Relaxed point defects in Sc5HfN6 (C2/m)

Each is one defect in a periodic cell, named by the atoms that it adds and removes. Nearby atoms may have rearranged, and its site needn't be the most stable one. Unless it was free, the lattice is the bulk crystal's, which may come from another functional.

One interstitial He atom (HeHfN6Sc5), relaxed in r2SCAN with the lattice free:
13
Lattice="1.8596 -0.0043 -5.2551 -2.7903 -4.8304 -0.0044 -2.7867 4.8284 0.0048" pbc="T T T"
He -1.777 -3.239 -4.636
N -2.741 -1.534 -3.94
N 0.011 -0.088 -3.936
N -2.61 1.574 -3.944
Hf -1.772 0 -2.682
Sc -1.77 3.193 -2.675
Sc -1.802 -3.235 -2.595
N -0.842 1.572 -1.45
N -0.874 -1.614 -1.34
N -3.622 -0.003 -1.342
Sc -2.679 -1.567 -0.037
Sc -5.463 -0.077 -0.043
Sc -2.77 1.607 -0.043

One Hf vacancy (Hf5N36Sc30), relaxed in r2SCAN:
71
Lattice="0 9.5428 0 -8.2657 -4.7714 0.0003 -3.6745 0 10.3886" pbc="T T T"
Sc -5.508 -3.163 0.013
Sc -0.011 0 0.004
Sc -2.755 1.599 0
Sc -5.508 3.163 0.013
Sc -2.755 7.943 0
Sc -8.29 -1.551 0.082
Sc -8.29 1.551 0.082
Sc -2.698 4.771 0.087
N -7.231 0 1.208
N -1.892 3.084 1.201
N -1.892 6.459 1.201
N -7.34 -3.191 1.319
N -4.577 -1.563 1.307
N -1.869 0 1.313
N -4.577 1.563 1.307
N -7.34 3.191 1.319
N -4.605 4.771 1.323
Sc -6.497 -1.548 2.597
Hf -3.673 0 2.571
Sc -6.497 1.548 2.597
Sc -0.919 1.666 2.597
Sc -3.606 3.224 2.597
Hf -6.43 4.771 2.624
Sc -3.606 6.319 2.597
Sc -0.919 7.877 2.597
N -5.498 0 3.872
N -2.763 1.581 3.876
N -5.526 3.209 3.887
N -8.234 4.771 3.881
N -5.526 6.334 3.887
N -2.763 7.962 3.876
N -8.211 -1.688 3.994
N -8.211 1.688 3.994
N -2.872 4.771 3.987
Sc -7.405 0 5.108
Sc -1.813 3.22 5.112
Sc -1.813 6.322 5.112
Sc -7.348 -3.172 5.194
Sc -4.595 1.609 5.181
Sc -7.348 3.172 5.194
Sc -10.092 4.771 5.191
Sc -4.59 4.771 5.198
Sc -4.595 7.934 5.181
N -9.18 -3.219 6.518
N -6.4 -1.576 6.514
N -9.217 0 6.486
N -3.696 0 6.487
N -6.4 1.576 6.514
N -9.18 3.219 6.518
N -3.67 3.196 6.529
N -3.67 6.347 6.529
N -6.452 4.771 6.569
Sc -8.268 -1.591 7.775
Hf -5.519 0 7.77
Sc -8.268 1.591 7.775
Sc -2.756 1.6 7.791
Sc -5.51 3.181 7.808
Hf -8.258 4.771 7.813
Hf -2.756 4.771 7.791
Sc -5.51 6.362 7.808
Sc -2.756 7.943 7.791
N -7.326 0 9.014
N -10.108 -1.575 9.054
N -10.108 1.575 9.054
N -4.598 1.553 9.065
N -7.377 3.195 9.069
N -10.082 4.771 9.097
N -4.56 4.771 9.097
N -7.377 6.347 9.069
N -4.598 7.99 9.065
Sc -9.188 0 10.385

One Sc vacancy (Hf6N36Sc29), relaxed in r2SCAN:
71
Lattice="0 9.5428 0 -8.2657 -4.7714 0.0003 -3.6745 0 10.3886" pbc="T T T"
Sc -5.515 0 0.017
Sc -2.712 1.573 0.005
Sc 0 3.108 0
Sc 0 6.435 0
Sc -2.712 7.97 0.005
N -4.583 -1.567 1.316
N -7.375 0 1.319
N -4.583 1.567 1.316
N -1.819 3.191 1.302
N -4.627 4.771 1.303
N -1.819 6.352 1.302
N -7.275 -3.116 1.396
N -1.969 0 1.395
N -7.275 3.116 1.396
Sc -0.905 1.555 2.537
Hf -6.478 4.771 2.519
Sc -0.905 7.988 2.537
Sc -6.428 -1.586 2.605
Hf -9.175 0 2.595
Hf -3.68 0 2.606
Sc -6.428 1.586 2.605
Sc -3.682 3.179 2.593
Sc -3.682 6.364 2.593
N -8.288 -1.56 3.889
N -5.492 0 3.927
N -8.288 1.56 3.889
N -2.774 1.575 3.901
N -5.51 3.197 3.894
N -8.248 4.771 3.854
N -2.732 4.771 3.867
N -5.51 6.345 3.894
N -2.774 7.968 3.901
Sc -7.345 -3.169 5.178
Sc -7.34 0 5.218
Sc -1.837 0 5.194
Sc -4.595 1.603 5.211
Sc -7.345 3.169 5.178
Sc -1.837 3.16 5.194
Sc -4.6 4.771 5.171
Sc -1.837 6.383 5.194
Sc -4.595 7.94 5.211
N -9.166 -3.196 6.488
N -6.43 -1.574 6.494
N -9.209 0 6.522
N -3.692 0 6.535
N -6.43 1.574 6.494
N -9.166 3.196 6.488
N -3.652 3.211 6.5
N -6.448 4.771 6.462
N -3.652 6.332 6.5
Sc -8.258 -1.593 7.796
Sc -8.258 1.593 7.796
Sc -5.512 3.186 7.784
Hf -8.261 4.771 7.783
Hf -2.766 4.771 7.794
Sc -5.512 6.357 7.784
Sc -11.036 -3.217 7.852
Hf -5.462 0 7.87
Sc -11.036 3.217 7.852
N -4.665 1.655 8.993
N -9.971 4.771 8.994
N -4.665 7.888 8.993
N -10.121 -1.58 9.087
N -7.314 0 9.086
N -10.121 1.58 9.087
N -7.358 3.205 9.073
N -4.566 4.771 9.07
N -7.358 6.338 9.073
Sc -9.228 -3.199 10.384
Sc -9.228 3.199 10.384
Sc -6.426 4.771 10.372

One N vacancy (Hf6N35Sc30), relaxed in r2SCAN:
71
Lattice="0 9.5428 0 -8.2657 -4.7714 0.0003 -3.6745 0 10.3886" pbc="T T T"
Sc -5.51 0 0.004
Sc -8.266 4.771 0.006
N -7.336 -3.21 1.323
N -4.58 -1.57 1.311
N -7.372 0 1.315
N -1.852 0 1.324
N -4.58 1.57 1.311
N -7.336 3.21 1.323
N -1.821 3.192 1.316
N -4.626 4.771 1.32
N -1.821 6.351 1.316
Sc -0.948 1.641 2.55
Hf -6.354 4.771 2.54
Sc -0.948 7.902 2.55
Sc -6.43 -1.592 2.597
Hf -9.181 0 2.6
Hf -3.67 0 2.597
Sc -6.43 1.592 2.597
Sc -3.668 3.179 2.602
Sc -3.668 6.364 2.602
N -8.278 -1.579 3.885
N -5.486 0 3.883
N -8.278 1.579 3.885
N -2.758 1.565 3.884
N -5.531 3.208 3.882
N -2.731 4.771 3.879
N -5.531 6.335 3.882
N -2.758 7.978 3.884
Sc -7.316 -3.111 5.242
Sc -10.101 -1.605 5.195
Sc -7.35 0 5.193
Sc -10.101 1.605 5.195
Sc -4.596 1.604 5.193
Sc -7.316 3.111 5.242
Sc -4.6 4.771 5.193
Sc -4.596 7.939 5.193
Sc -1.919 0 5.254
N -9.171 -3.208 6.492
N -6.422 -1.578 6.497
N -9.209 0 6.507
N -3.691 0 6.503
N -6.422 1.578 6.497
N -9.171 3.208 6.492
N -3.663 3.202 6.504
N -6.463 4.771 6.495
N -3.663 6.341 6.504
Sc -8.27 -1.582 7.799
Hf -5.514 0 7.799
Sc -8.27 1.582 7.799
Sc -2.761 1.594 7.804
Sc -5.506 3.184 7.801
Hf -8.267 4.771 7.785
Hf -2.758 4.771 7.787
Sc -5.506 6.359 7.801
Sc -2.761 7.949 7.804
N -10.115 -1.572 9.078
N -7.324 0 9.074
N -10.115 1.572 9.078
N -4.604 1.57 9.078
N -7.36 3.201 9.078
N -10.079 4.771 9.075
N -4.571 4.771 9.077
N -7.36 6.342 9.078
N -4.604 7.973 9.078
Sc -9.182 -3.159 10.374
Sc -6.436 1.602 10.379
Sc -9.182 3.159 10.374
Sc -3.672 3.177 10.381
Sc -6.426 4.771 10.382
Sc -3.672 6.366 10.381
Sc -6.436 7.941 10.379
